Relaxed structures: P63mc MoN(11-20) on P63/mmc LiNbO2(0001)

1 cell of MoN(11-20) on 8 of LiNbO2(0001), with [0001] along [11-20]; the film is strained by +2.8% and +1.0% in the plane and −1.7% along its normal. The learned potential PET-MAD placed the film on the substrate, for up to three pairs of terminations. DFT then relaxed up to 6 Å on each side of the interface, with the rest of the substrate held and the rest of the film rigid, and the same atoms of each slab alone.

The interface (32 Li, 40 Mo, 40 N, 32 Nb and 64 O atoms), relaxed in r2SCAN+rVV10:
208
Lattice="-5.7923 0 0 0 -10.0325 0 0 0 48" pbc="T T F"
Li -5.748 -10.01 7.016
Li -1.404 -7.502 7.016
Li -2.852 -4.994 7.016
Li -4.3 -2.486 7.016
O -4.363 -9.209 7.924
O -1.418 -9.181 7.85
O -2.866 -6.673 7.85
O -0.019 -6.701 7.924
O -4.314 -4.165 7.85
O -1.467 -4.193 7.924
O -5.763 -1.656 7.85
O -2.915 -1.685 7.924
Nb -5.779 -8.356 9.237
Nb -2.906 -8.367 9.175
Nb -4.354 -5.859 9.175
Nb -1.435 -5.847 9.237
Nb -0.01 -3.351 9.175
Nb -2.883 -3.339 9.237
Nb -4.331 -0.831 9.237
Nb -1.458 -0.843 9.175
O -4.328 -9.188 10.548
O -1.46 -9.203 10.513
O -5.776 -6.68 10.548
O -2.908 -6.695 10.513
O -4.356 -4.187 10.513
O -1.431 -4.172 10.548
O -2.88 -1.664 10.548
O -0.012 -1.679 10.513
Li -2.884 -10.027 11.781
Li -4.332 -7.519 11.781
Li -1.448 -7.53 11.787
Li -5.78 -5.011 11.781
Li -2.896 -5.022 11.787
Li -4.344 -2.514 11.787
Li -1.435 -2.503 11.781
Li 0 -0.006 11.787
O -2.896 -8.361 13.052
O 0 -8.361 13.052
O -4.344 -5.852 13.052
O -1.448 -5.852 13.052
O -2.896 -3.344 13.052
O 0 -3.344 13.052
O -4.344 -0.836 13.052
O -1.448 -0.836 13.052
Nb -4.344 -9.197 14.375
Nb -1.448 -9.197 14.375
Nb -2.896 -6.688 14.375
Nb 0 -6.688 14.375
Nb -4.344 -4.18 14.375
Nb -1.448 -4.18 14.375
Nb -2.896 -1.672 14.375
Nb 0 -1.672 14.375
O -2.896 -8.361 15.699
O 0 -8.361 15.699
O -4.344 -5.852 15.699
O -1.448 -5.852 15.699
O -2.896 -3.344 15.699
O 0 -3.344 15.699
O -4.344 -0.836 15.699
O -1.448 -0.836 15.699
Li -4.344 -7.524 16.967
Li -1.448 -7.524 16.967
Li -2.896 -5.016 16.967
Li 0 -5.016 16.967
Li -4.344 -2.508 16.967
Li -1.448 -2.508 16.967
Li -2.896 0 16.967
Li 0 0 16.967
O -4.344 -9.197 18.235
O -1.448 -9.197 18.235
O -2.896 -6.688 18.235
O 0 -6.688 18.235
O -4.344 -4.18 18.235
O -1.448 -4.18 18.235
O -2.896 -1.672 18.235
O 0 -1.672 18.235
Nb -2.896 -8.361 19.558
Nb 0 -8.361 19.558
Nb -4.344 -5.852 19.558
Nb -1.448 -5.852 19.558
Nb -2.896 -3.344 19.558
Nb 0 -3.344 19.558
Nb -4.344 -0.836 19.558
Nb -1.448 -0.836 19.558
O -4.344 -9.197 20.882
O -1.448 -9.197 20.882
O -2.896 -6.688 20.882
O 0 -6.688 20.882
O -4.344 -4.18 20.882
O -1.448 -4.18 20.882
O -2.896 -1.672 20.882
O 0 -1.672 20.882
Li -4.344 -7.546 22.148
Li -1.452 -7.546 22.149
Li -2.896 -5.033 22.145
Li -0.003 -5.025 22.138
Li -4.345 -2.531 22.147
Li -1.452 -2.531 22.148
Li -2.897 -0.017 22.144
Li -0.003 -0.008 22.137
O -2.898 -8.397 23.423
O -0.004 -8.396 23.41
O -4.343 -5.888 23.435
O -1.458 -5.887 23.434
O -2.898 -3.383 23.423
O -0.004 -3.382 23.409
O -4.343 -0.872 23.429
O -1.458 -0.869 23.434
Nb -4.348 -9.244 24.735
Nb -1.45 -9.241 24.742
Nb -0.003 -6.714 24.746
Nb -4.348 -4.226 24.738
Nb -1.45 -4.226 24.741
Nb -0.003 -1.698 24.742
Nb -2.903 -6.723 24.771
Nb -2.904 -1.706 24.768
O -2.89 -8.421 26.029
O -0.003 -8.367 25.979
O -2.89 -3.403 26.025
O -0.003 -3.349 25.978
O -4.372 -5.906 26.133
O -1.444 -5.901 26.11
O -4.373 -0.894 26.109
O -1.447 -0.876 26.122
Li -4.335 -8.032 27.139
Li -1.459 -7.69 27.088
Li -4.332 -2.976 27.127
Li -1.462 -2.68 27.087
N -0.061 -8.94 28.517
N -2.94 -7.069 28.509
Mo -4.371 -5.681 28.518
N -0.06 -3.914 28.52
N -2.954 -2.055 28.511
Mo -1.512 -0.278 28.533
Mo -1.519 -5.294 28.557
Mo -4.394 -0.648 28.56
N -3.143 -9.668 29.78
Mo -1.572 -8.063 29.803
Mo -4.47 -7.938 29.779
N -0.251 -6.348 29.775
N -3.167 -4.653 29.761
Mo -1.578 -3.035 29.8
Mo -4.479 -2.934 29.772
N -0.276 -1.331 29.766
N -0.068 -8.866 31.227
N -2.973 -7.151 31.223
Mo -4.497 -5.609 31.232
Mo -1.594 -5.382 31.171
N -0.074 -3.838 31.221
N -2.982 -2.15 31.218
Mo -4.488 -0.602 31.191
Mo -1.596 -0.372 31.21
N -3.173 -9.671 32.615
Mo -1.607 -8.131 32.613
Mo -4.506 -7.884 32.616
N -0.281 -6.34 32.612
N -3.129 -4.652 32.627
Mo -1.61 -3.119 32.617
Mo -4.507 -2.863 32.627
N -0.238 -1.326 32.626
N -0.051 -8.868 34.03
N -2.947 -7.143 34.03
Mo -4.535 -5.634 33.973
N -0.054 -3.852 34.02
N -2.945 -2.126 34.021
Mo -1.637 -0.346 33.975
Mo -1.637 -5.361 34.079
Mo -4.534 -0.617 34.073
N -3.108 -9.647 35.435
Mo -1.538 -8.147 35.433
Mo -4.434 -7.862 35.435
N -0.209 -6.366 35.435
N -3.189 -4.634 35.433
Mo -1.595 -3.119 35.438
Mo -4.492 -2.857 35.431
N -0.292 -1.344 35.433
Mo -1.624 -5.37 36.821
N -0.068 -3.844 36.85
Mo -4.522 -0.609 36.819
N -0.06 -8.863 36.86
N -2.951 -7.15 36.861
Mo -4.518 -5.619 36.921
N -2.965 -2.136 36.851
Mo -1.622 -0.36 36.925
Mo -1.592 -8.124 38.243
Mo -4.487 -7.888 38.239
Mo -1.583 -3.112 38.226
Mo -4.478 -2.866 38.224
N -3.163 -9.667 38.268
N -0.267 -6.35 38.267
N -3.116 -4.646 38.253
N -0.22 -1.339 38.252
N -0.089 -8.889 39.692
N -2.983 -7.128 39.692
Mo -4.504 -5.552 39.659
N -0.086 -3.876 39.664
N -2.979 -2.108 39.667
Mo -1.609 -0.428 39.658
Mo -1.586 -5.461 39.878
Mo -4.483 -0.522 39.88
Mo -1.628 -3.078 40.832
Mo -4.526 -2.909 40.829
Mo -1.669 -8.131 40.852
Mo -4.568 -7.884 40.852
N -3.11 -9.534 41.024
N -0.21 -6.479 41.022
N -3.088 -4.5 41.029
N -0.188 -1.479 41.025

The strained slab of P63mc MoN(11-20) alone (40 Mo and 40 N atoms), relaxed in r2SCAN+rVV10:
80
Lattice="-5.7923 0 0 0 -10.0325 0 0 0 25.6" pbc="T T F"
N -0.08 -9.057 6.547
N -2.973 -7.085 6.547
N -0.086 -4.036 6.557
N -2.985 -2.072 6.558
Mo -4.42 -5.774 6.681
Mo -1.526 -5.379 6.695
Mo -4.425 -0.73 6.693
Mo -1.526 -0.336 6.68
N -3.157 -9.698 7.844
Mo -1.599 -8.111 7.781
Mo -4.495 -8.032 7.792
N -0.261 -6.443 7.844
N -3.185 -4.679 7.824
Mo -1.616 -3.088 7.776
Mo -4.514 -3.021 7.762
N -0.288 -1.43 7.824
N -0.084 -8.919 9.271
N -2.974 -7.223 9.271
Mo -4.517 -5.686 9.28
Mo -1.612 -5.43 9.251
N -0.089 -3.891 9.266
N -2.991 -2.218 9.267
Mo -4.508 -0.681 9.25
Mo -1.621 -0.421 9.279
N -3.187 -9.748 10.666
Mo -1.613 -8.201 10.667
Mo -4.51 -7.942 10.658
N -0.291 -6.394 10.666
N -3.146 -4.725 10.68
Mo -1.625 -3.181 10.667
Mo -4.521 -2.928 10.675
N -0.251 -1.385 10.68
Mo -4.551 -5.699 12.034
Mo -1.652 -0.41 12.036
N -0.066 -8.933 12.09
N -2.963 -7.207 12.091
Mo -1.653 -5.426 12.139
N -0.07 -3.916 12.081
N -2.961 -2.191 12.082
Mo -4.55 -0.681 12.134
N -3.124 -9.712 13.496
Mo -1.553 -8.212 13.494
Mo -4.45 -7.927 13.496
N -0.225 -6.431 13.496
N -3.205 -4.698 13.493
Mo -1.611 -3.184 13.499
Mo -4.508 -2.922 13.492
N -0.307 -1.409 13.494
N -0.075 -8.928 14.921
N -2.967 -7.214 14.921
Mo -1.64 -5.434 14.881
N -0.083 -3.909 14.91
N -2.98 -2.201 14.911
Mo -4.538 -0.674 14.88
Mo -4.534 -5.684 14.981
Mo -1.638 -0.425 14.985
N -3.179 -9.732 16.329
Mo -1.608 -8.189 16.304
Mo -4.503 -7.953 16.299
N -0.282 -6.415 16.328
N -3.131 -4.711 16.314
Mo -1.598 -3.177 16.286
Mo -4.494 -2.931 16.284
N -0.236 -1.403 16.313
Mo -4.52 -5.617 17.72
N -0.102 -3.94 17.725
N -2.994 -2.173 17.727
Mo -1.625 -0.493 17.718
N -0.105 -8.954 17.753
N -2.999 -7.193 17.752
Mo -1.602 -5.526 17.938
Mo -4.498 -0.587 17.94
Mo -1.685 -8.195 18.913
Mo -4.583 -7.949 18.912
Mo -1.644 -3.143 18.893
Mo -4.542 -2.974 18.89
N -3.126 -9.599 19.085
N -0.225 -6.544 19.083
N -3.104 -4.565 19.09
N -0.204 -1.544 19.086

The interface (32 Li, 40 Mo, 40 N, 32 Nb and 64 O atoms), relaxed in r2SCAN+rVV10:
208
Lattice="-5.7923 0 0 0 -10.0325 0 0 0 48" pbc="T T F"
Li -5.748 -10.01 6.83
Li -1.404 -7.502 6.83
Li -2.852 -4.994 6.83
Li -4.3 -2.486 6.83
O -4.363 -9.209 7.738
O -1.418 -9.181 7.664
O -2.866 -6.673 7.664
O -0.019 -6.701 7.738
O -4.314 -4.165 7.664
O -1.467 -4.193 7.738
O -5.763 -1.656 7.664
O -2.915 -1.685 7.738
Nb -2.906 -8.367 8.988
Nb -4.354 -5.859 8.988
Nb -0.01 -3.351 8.988
Nb -1.458 -0.843 8.988
Nb -5.779 -8.356 9.05
Nb -1.435 -5.847 9.05
Nb -2.883 -3.339 9.05
Nb -4.331 -0.831 9.05
O -1.46 -9.203 10.327
O -2.908 -6.695 10.327
O -4.356 -4.187 10.327
O -0.012 -1.679 10.327
O -4.328 -9.188 10.362
O -5.776 -6.68 10.362
O -1.431 -4.172 10.362
O -2.88 -1.664 10.362
Li -2.884 -10.027 11.595
Li -4.332 -7.519 11.595
Li -1.448 -7.53 11.601
Li -5.78 -5.011 11.595
Li -2.896 -5.022 11.601
Li -4.344 -2.514 11.601
Li -1.435 -2.503 11.595
Li 0 -0.006 11.601
O -2.896 -8.361 12.865
O 0 -8.361 12.865
O -4.344 -5.852 12.865
O -1.448 -5.852 12.865
O -2.896 -3.344 12.865
O 0 -3.344 12.865
O -4.344 -0.836 12.865
O -1.448 -0.836 12.865
Nb -4.344 -9.197 14.189
Nb -1.448 -9.197 14.189
Nb -2.896 -6.688 14.189
Nb 0 -6.688 14.189
Nb -4.344 -4.18 14.189
Nb -1.448 -4.18 14.189
Nb -2.896 -1.672 14.189
Nb 0 -1.672 14.189
O -2.896 -8.361 15.513
O 0 -8.361 15.513
O -4.344 -5.852 15.513
O -1.448 -5.852 15.513
O -2.896 -3.344 15.513
O 0 -3.344 15.513
O -4.344 -0.836 15.513
O -1.448 -0.836 15.513
Li -4.344 -7.524 16.78
Li -1.448 -7.524 16.78
Li -2.896 -5.016 16.78
Li 0 -5.016 16.78
Li -4.344 -2.508 16.78
Li -1.448 -2.508 16.78
Li -2.896 0 16.78
Li 0 0 16.78
O -4.344 -9.197 18.049
O -1.448 -9.197 18.049
O -2.896 -6.688 18.049
O 0 -6.688 18.049
O -4.344 -4.18 18.049
O -1.448 -4.18 18.049
O -2.896 -1.672 18.049
O 0 -1.672 18.049
Nb -2.896 -8.361 19.372
Nb 0 -8.361 19.372
Nb -4.344 -5.852 19.372
Nb -1.448 -5.852 19.372
Nb -2.896 -3.344 19.372
Nb 0 -3.344 19.372
Nb -4.344 -0.836 19.372
Nb -1.448 -0.836 19.372
O -4.344 -9.197 20.696
O -1.448 -9.197 20.696
O -2.896 -6.688 20.696
O 0 -6.688 20.696
O -4.344 -4.18 20.696
O -1.448 -4.18 20.696
O -2.896 -1.672 20.696
O 0 -1.672 20.696
Li -2.899 -10.031 21.972
Li -4.346 -7.513 21.977
Li -1.45 -7.51 21.975
Li -2.899 -5.015 21.973
Li -0.001 -5.021 21.975
Li -4.346 -2.498 21.976
Li -1.45 -2.494 21.973
Li -0.001 -0.004 21.975
O -2.902 -8.34 23.228
O 0 -8.342 23.238
O -1.449 -5.851 23.247
O -2.901 -3.325 23.227
O 0 -3.327 23.237
O -1.449 -0.834 23.245
O -4.351 -5.85 23.255
O -4.351 -0.833 23.251
Nb -1.451 -9.178 24.541
Nb -1.45 -4.161 24.541
Nb -4.348 -9.178 24.552
Nb -2.9 -6.684 24.578
Nb -0.005 -6.687 24.591
Nb -4.347 -4.162 24.553
Nb -2.9 -1.668 24.574
Nb -0.005 -1.67 24.587
O -2.889 -8.37 25.81
O -2.889 -3.35 25.808
O -0.008 -8.379 25.864
O -4.34 -5.82 25.899
O -1.465 -5.808 25.868
O -0.006 -3.36 25.862
O -4.34 -0.805 25.891
O -1.466 -0.793 25.868
Li -2.91 -9.964 26.921
Li -0.021 -5.021 26.915
Li -2.906 -4.94 26.92
Li -0.015 -0.015 26.91
N -0.178 -5.926 28.65
N -0.159 -0.912 28.648
N -3.073 -9.019 28.655
N -3.058 -4 28.658
Mo -1.641 -7.645 28.769
Mo -4.519 -7.277 28.761
Mo -1.596 -2.62 28.76
Mo -4.479 -2.269 28.756
Mo -1.537 -4.904 29.827
Mo -4.435 0 29.837
N -5.763 -8.351 29.917
N -2.877 -6.593 29.927
N -5.762 -3.331 29.928
N -2.874 -1.58 29.939
Mo -1.543 -9.937 29.97
Mo -4.442 -5.001 29.969
Mo -4.427 -7.362 31.345
Mo -1.536 -2.581 31.349
N -3.091 -9.127 31.357
Mo -1.529 -7.575 31.351
N -0.197 -5.809 31.357
N -3.021 -4.115 31.364
Mo -4.433 -2.327 31.352
N -0.127 -0.795 31.365
Mo -1.524 -9.848 32.694
Mo -4.42 -5.093 32.699
N -5.767 -8.308 32.76
N -2.873 -6.633 32.762
Mo -1.524 -4.831 32.809
N -5.775 -3.285 32.771
N -2.875 -1.624 32.77
Mo -4.42 -0.078 32.806
N -3.034 -9.112 34.185
Mo -1.463 -7.612 34.183
Mo -4.36 -7.327 34.185
N -0.135 -5.831 34.186
N -3.115 -4.098 34.183
Mo -1.521 -2.584 34.189
Mo -4.418 -2.322 34.181
N -0.217 -0.809 34.184
Mo -1.562 -4.827 35.544
Mo -4.46 -0.082 35.542
Mo -1.562 -9.842 35.647
N -5.772 -8.333 35.589
N -2.871 -6.607 35.59
Mo -4.459 -5.098 35.642
N -5.768 -3.317 35.598
N -2.873 -1.591 35.599
N -3.084 -9.122 37.011
Mo -1.506 -7.595 37.038
Mo -4.404 -7.344 37.032
N -0.189 -5.821 37.012
N -3.042 -4.107 37.011
Mo -1.504 -2.576 37.037
Mo -4.402 -2.332 37.041
N -0.146 -0.804 37.012
Mo -1.539 -9.859 38.374
N -5.776 -8.329 38.415
N -2.882 -6.617 38.418
Mo -4.436 -5.085 38.373
Mo -1.537 -4.837 38.402
N -5.783 -3.311 38.416
N -2.884 -1.603 38.419
Mo -4.434 -0.072 38.4
N -3.038 -9.103 39.83
N -0.142 -5.842 39.828
N -3.048 -4.088 39.831
N -0.15 -0.825 39.832
Mo -1.531 -7.516 39.91
Mo -4.426 -7.423 39.908
Mo -1.527 -2.501 39.91
Mo -4.42 -2.407 39.893
Mo -1.455 -9.851 41.001
Mo -4.356 -5.091 41.001
Mo -1.456 -4.84 40.99
Mo -4.351 -0.072 40.99
N -0.016 -8.456 41.171
N -2.914 -6.489 41.172
N -0.012 -3.446 41.167
N -2.909 -1.469 41.168

The strained slab of P63mc MoN(11-20) alone (40 Mo and 40 N atoms), relaxed in r2SCAN+rVV10:
80
Lattice="-5.7923 0 0 0 -10.0325 0 0 0 25.6" pbc="T T F"
N -3.076 -8.963 6.553
N -0.18 -5.92 6.554
N -3.041 -3.949 6.566
N -0.146 -0.902 6.565
Mo -1.633 -7.644 6.705
Mo -4.53 -7.24 6.705
Mo -1.61 -2.618 6.69
Mo -4.506 -2.231 6.689
Mo -4.422 -9.988 7.723
Mo -1.525 -4.895 7.722
N -5.763 -8.325 7.838
N -2.866 -6.558 7.837
N -5.761 -3.311 7.848
N -2.867 -1.539 7.849
Mo -1.534 -9.921 7.862
Mo -4.43 -4.962 7.86
N -3.089 -9.105 9.271
Mo -1.526 -7.555 9.275
Mo -4.422 -7.328 9.273
N -0.192 -5.777 9.271
N -3.022 -4.09 9.28
Mo -1.525 -2.564 9.27
Mo -4.421 -2.288 9.272
N -0.127 -0.761 9.28
Mo -1.52 -9.82 10.614
Mo -4.415 -5.063 10.614
N -5.765 -8.276 10.677
N -2.871 -6.607 10.678
Mo -1.522 -4.805 10.726
N -5.775 -3.256 10.685
N -2.877 -1.595 10.685
Mo -4.419 -0.047 10.724
N -3.032 -9.084 12.101
Mo -1.462 -7.584 12.099
Mo -4.358 -7.298 12.101
N -0.133 -5.803 12.102
N -3.113 -4.07 12.099
Mo -1.519 -2.556 12.105
Mo -4.416 -2.293 12.097
N -0.216 -0.781 12.1
N -5.77 -8.304 13.505
N -2.869 -6.579 13.506
Mo -1.56 -4.798 13.46
N -5.767 -3.288 13.514
N -2.871 -1.563 13.515
Mo -4.459 -0.054 13.458
Mo -1.561 -9.813 13.563
Mo -4.458 -5.069 13.557
N -3.082 -9.093 14.927
Mo -4.402 -7.316 14.948
N -0.187 -5.792 14.928
N -3.04 -4.079 14.926
N -0.145 -0.775 14.928
Mo -1.505 -7.567 14.954
Mo -1.503 -2.548 14.953
Mo -4.4 -2.304 14.957
Mo -1.537 -9.83 16.29
N -5.774 -8.301 16.331
N -2.88 -6.588 16.334
Mo -4.434 -5.056 16.289
Mo -1.536 -4.808 16.318
N -5.781 -3.283 16.332
N -2.883 -1.574 16.335
Mo -4.432 -0.044 16.316
N -3.037 -9.075 17.745
N -0.14 -5.813 17.744
N -3.046 -4.059 17.747
N -0.149 -0.796 17.748
Mo -1.53 -7.488 17.826
Mo -4.424 -7.395 17.824
Mo -1.525 -2.472 17.826
Mo -4.418 -2.378 17.809
Mo -1.453 -9.822 18.917
Mo -4.354 -5.062 18.917
Mo -1.454 -4.811 18.906
Mo -4.349 -0.044 18.906
N -0.014 -8.428 19.087
N -2.913 -6.461 19.088
N -0.011 -3.417 19.083
N -2.907 -1.441 19.084

The interface (32 Li, 40 Mo, 40 N, 32 Nb and 64 O atoms), relaxed in r2SCAN+rVV10:
208
Lattice="-5.7923 0 0 0 -10.0325 0 0 0 50.4" pbc="T T F"
Li -5.748 -10.01 7.602
Li -1.404 -7.502 7.602
Li -2.852 -4.994 7.602
Li -4.3 -2.486 7.602
O -1.418 -9.181 8.436
O -2.866 -6.673 8.436
O -4.314 -4.165 8.436
O -5.763 -1.656 8.436
O -4.363 -9.209 8.509
O -0.019 -6.701 8.509
O -1.467 -4.193 8.509
O -2.915 -1.685 8.509
Nb -5.779 -8.356 9.822
Nb -2.906 -8.367 9.76
Nb -4.354 -5.859 9.76
Nb -1.435 -5.847 9.822
Nb -0.01 -3.351 9.76
Nb -2.883 -3.339 9.822
Nb -4.331 -0.831 9.822
Nb -1.458 -0.843 9.76
O -4.328 -9.188 11.134
O -1.46 -9.203 11.099
O -5.776 -6.68 11.134
O -2.908 -6.695 11.099
O -4.356 -4.187 11.099
O -1.431 -4.172 11.134
O -2.88 -1.664 11.134
O -0.012 -1.679 11.099
Li -2.884 -10.027 12.366
Li -4.332 -7.519 12.366
Li -1.448 -7.53 12.373
Li -5.78 -5.011 12.366
Li -2.896 -5.022 12.373
Li -4.344 -2.514 12.373
Li -1.435 -2.503 12.366
Li 0 -0.006 12.373
O -2.896 -8.361 13.637
O 0 -8.361 13.637
O -4.344 -5.852 13.637
O -1.448 -5.852 13.637
O -2.896 -3.344 13.637
O 0 -3.344 13.637
O -4.344 -0.836 13.637
O -1.448 -0.836 13.637
Nb -4.344 -9.197 14.961
Nb -1.448 -9.197 14.961
Nb -2.896 -6.688 14.961
Nb 0 -6.688 14.961
Nb -4.344 -4.18 14.961
Nb -1.448 -4.18 14.961
Nb -2.896 -1.672 14.961
Nb 0 -1.672 14.961
O -2.896 -8.361 16.284
O 0 -8.361 16.284
O -4.344 -5.852 16.284
O -1.448 -5.852 16.284
O -2.896 -3.344 16.284
O 0 -3.344 16.284
O -4.344 -0.836 16.284
O -1.448 -0.836 16.284
Li -4.344 -7.524 17.552
Li -1.448 -7.524 17.552
Li -2.896 -5.016 17.552
Li 0 -5.016 17.552
Li -4.344 -2.508 17.552
Li -1.448 -2.508 17.552
Li -2.896 0 17.552
Li 0 0 17.552
O -4.344 -9.197 18.82
O -1.448 -9.197 18.82
O -2.896 -6.688 18.82
O 0 -6.688 18.82
O -4.344 -4.18 18.82
O -1.448 -4.18 18.82
O -2.896 -1.672 18.82
O 0 -1.672 18.82
Nb -2.896 -8.361 20.144
Nb 0 -8.361 20.144
Nb -4.344 -5.852 20.144
Nb -1.448 -5.852 20.144
Nb -2.896 -3.344 20.144
Nb 0 -3.344 20.144
Nb -4.344 -0.836 20.144
Nb -1.448 -0.836 20.144
O -4.344 -9.197 21.467
O -1.448 -9.197 21.467
O -2.896 -6.688 21.467
O 0 -6.688 21.467
O -4.344 -4.18 21.467
O -1.448 -4.18 21.467
O -2.896 -1.672 21.467
O 0 -1.672 21.467
Li -5.79 -5.018 22.73
Li -2.893 -5.017 22.73
Li -4.349 -2.498 22.721
Li -1.438 -2.509 22.733
Li -2.888 -10.017 22.753
Li -0.004 -10.025 22.758
Li -4.342 -7.514 22.76
Li -1.446 -7.531 22.758
O -4.34 -5.863 23.994
O -1.444 -5.859 23.993
O -2.883 -3.344 23.972
O -0.001 -3.326 23.986
O -4.347 -0.808 23.999
O -1.436 -0.803 24.012
O -2.883 -8.359 24.067
O -0.005 -8.357 24.068
Nb -2.873 -6.657 25.344
Nb -0.016 -6.655 25.343
Nb -4.339 -4.156 25.282
Nb -1.44 -4.182 25.324
Nb -5.782 -1.667 25.329
Nb -2.896 -1.683 25.284
Nb -4.342 -9.2 25.374
Nb -1.442 -9.201 25.407
O -1.445 -5.827 26.576
O -4.335 -5.735 26.575
O -5.77 -3.341 26.622
O -2.89 -3.335 26.621
O -1.469 -0.916 26.593
O -4.324 -0.85 26.595
O -5.774 -8.367 26.782
O -2.908 -8.372 26.789
Li -4.384 -7.268 27.371
Li -2.898 -0.512 27.695
Li -1.25 -2.632 27.914
Li -4.171 -4.236 28.014
Mo -5.766 -8.735 29.029
Mo -2.836 -8.316 29.112
N -4.305 -6.965 29.15
N -1.456 -0.025 29.084
N -1.206 -7.599 30.239
N -4.159 -9.374 30.281
N -4.182 -4.413 30.282
N -1.28 -2.542 30.315
Mo -2.843 -6.141 30.402
Mo -5.74 -0.844 30.375
Mo -5.594 -5.926 30.476
Mo -2.709 -1.054 30.493
N -1.428 -5.111 31.649
Mo -5.656 -3.616 31.586
N -4.326 -1.851 31.649
Mo -5.699 -8.542 31.722
Mo -2.809 -8.45 31.723
Mo -2.752 -3.371 31.702
N -4.285 -6.856 31.765
N -1.39 -0.07 31.762
N -4.119 -9.353 33.133
N -1.259 -7.626 33.126
Mo -2.762 -6.08 33.141
Mo -5.677 -5.847 33.107
N -4.195 -4.317 33.083
N -1.223 -2.618 33.092
Mo -2.782 -1.065 33.113
Mo -5.659 -0.875 33.124
Mo -2.778 -3.362 34.423
Mo -5.668 -8.635 34.487
N -4.34 -6.843 34.517
N -1.439 -5.117 34.516
N -4.338 -1.826 34.525
N -1.442 -0.101 34.525
Mo -2.751 -8.352 34.568
Mo -5.648 -3.608 34.574
N -4.177 -9.354 35.93
N -1.201 -7.625 35.929
Mo -2.793 -6.112 35.926
Mo -5.69 -5.849 35.934
N -4.096 -4.335 35.928
N -1.284 -2.602 35.931
Mo -2.851 -1.107 35.93
Mo -5.747 -0.822 35.928
Mo -2.75 -8.351 37.287
N -4.338 -6.842 37.344
N -1.442 -5.117 37.343
Mo -5.649 -3.607 37.289
N -4.34 -1.826 37.335
N -1.439 -0.101 37.334
Mo -5.648 -8.624 37.392
Mo -2.751 -3.336 37.387
Mo -2.8 -6.068 38.737
N -4.189 -4.314 38.739
N -1.234 -2.617 38.732
Mo -5.686 -0.87 38.731
N -4.13 -9.345 38.753
N -1.276 -7.629 38.755
Mo -5.724 -5.832 38.763
Mo -2.815 -1.106 38.758
Mo -5.653 -8.56 40.125
N -4.303 -6.859 40.106
N -1.409 -0.084 40.105
Mo -2.761 -8.416 40.155
N -1.399 -5.111 40.25
Mo -2.754 -3.354 40.168
Mo -5.649 -3.61 40.311
N -4.286 -1.843 40.252
Mo -2.896 -6.09 41.439
Mo -5.559 -5.989 41.443
N -4.167 -4.425 41.448
N -1.245 -2.523 41.435
Mo -2.642 -0.971 41.446
Mo -5.776 -0.848 41.424
N -4.175 -9.45 41.635
N -1.285 -7.534 41.641
Mo -5.755 -8.633 42.723
Mo -2.857 -8.356 42.716
N -4.298 -6.966 42.832
N -1.392 0.001 42.826

The strained slab of P63mc MoN(11-20) alone (40 Mo and 40 N atoms), relaxed in r2SCAN+rVV10:
80
Lattice="-5.7923 0 0 0 -10.0325 0 0 0 26.88" pbc="T T F"
N -1.358 -9.995 6.532
N -4.261 -6.955 6.52
Mo -5.781 -8.675 6.639
Mo -2.89 -8.295 6.628
N -4.118 -9.494 7.649
N -1.242 -7.478 7.663
Mo -2.858 -6.075 7.916
Mo -5.559 -5.948 7.927
N -4.162 -4.39 7.913
N -1.225 -2.514 7.937
Mo -2.635 -0.965 7.938
Mo -5.731 -0.844 7.95
N -1.395 -5.095 9.136
Mo -5.629 -3.595 9.074
N -4.274 -1.826 9.14
Mo -5.685 -8.5 9.235
Mo -2.785 -8.411 9.195
N -4.268 -6.837 9.241
Mo -2.726 -3.344 9.238
N -1.377 -0.059 9.25
N -4.108 -9.315 10.605
N -1.271 -7.62 10.6
Mo -2.744 -6.046 10.627
Mo -5.659 -5.836 10.575
N -4.191 -4.289 10.616
N -1.207 -2.597 10.627
Mo -2.775 -1.059 10.589
Mo -5.655 -0.85 10.635
Mo -5.649 -8.608 12.021
N -4.323 -6.822 12.025
N -1.422 -5.097 12.024
Mo -2.757 -3.34 11.951
N -4.321 -1.806 12.033
N -1.425 -0.08 12.033
Mo -2.734 -8.332 12.076
Mo -5.631 -3.588 12.082
N -4.16 -9.334 13.438
N -1.184 -7.604 13.437
Mo -2.776 -6.092 13.434
Mo -5.673 -5.83 13.442
N -4.079 -4.315 13.436
N -1.267 -2.582 13.439
Mo -2.834 -1.087 13.438
Mo -5.73 -0.802 13.437
Mo -2.733 -8.331 14.795
Mo -5.632 -3.587 14.797
N -4.323 -1.806 14.843
N -1.422 -0.081 14.842
Mo -5.631 -8.604 14.9
N -4.321 -6.822 14.852
N -1.425 -5.097 14.851
Mo -2.734 -3.316 14.895
Mo -2.783 -6.048 16.245
N -4.172 -4.293 16.247
N -1.216 -2.597 16.24
Mo -5.669 -0.85 16.239
N -4.113 -9.325 16.261
N -1.259 -7.609 16.263
Mo -5.707 -5.812 16.271
Mo -2.798 -1.086 16.266
Mo -5.636 -8.54 17.634
N -4.286 -6.839 17.614
N -1.392 -0.064 17.613
Mo -2.744 -8.396 17.663
Mo -2.737 -3.334 17.676
N -1.381 -5.091 17.758
Mo -5.632 -3.59 17.819
N -4.269 -1.823 17.76
Mo -2.879 -6.07 18.947
N -1.228 -2.503 18.944
Mo -5.758 -0.828 18.932
Mo -5.542 -5.969 18.951
N -4.149 -4.405 18.956
Mo -2.625 -0.951 18.954
N -4.157 -9.43 19.143
N -1.268 -7.514 19.149
Mo -5.738 -8.613 20.231
Mo -2.84 -8.336 20.224
N -1.375 -10.012 20.334
N -4.281 -6.946 20.34
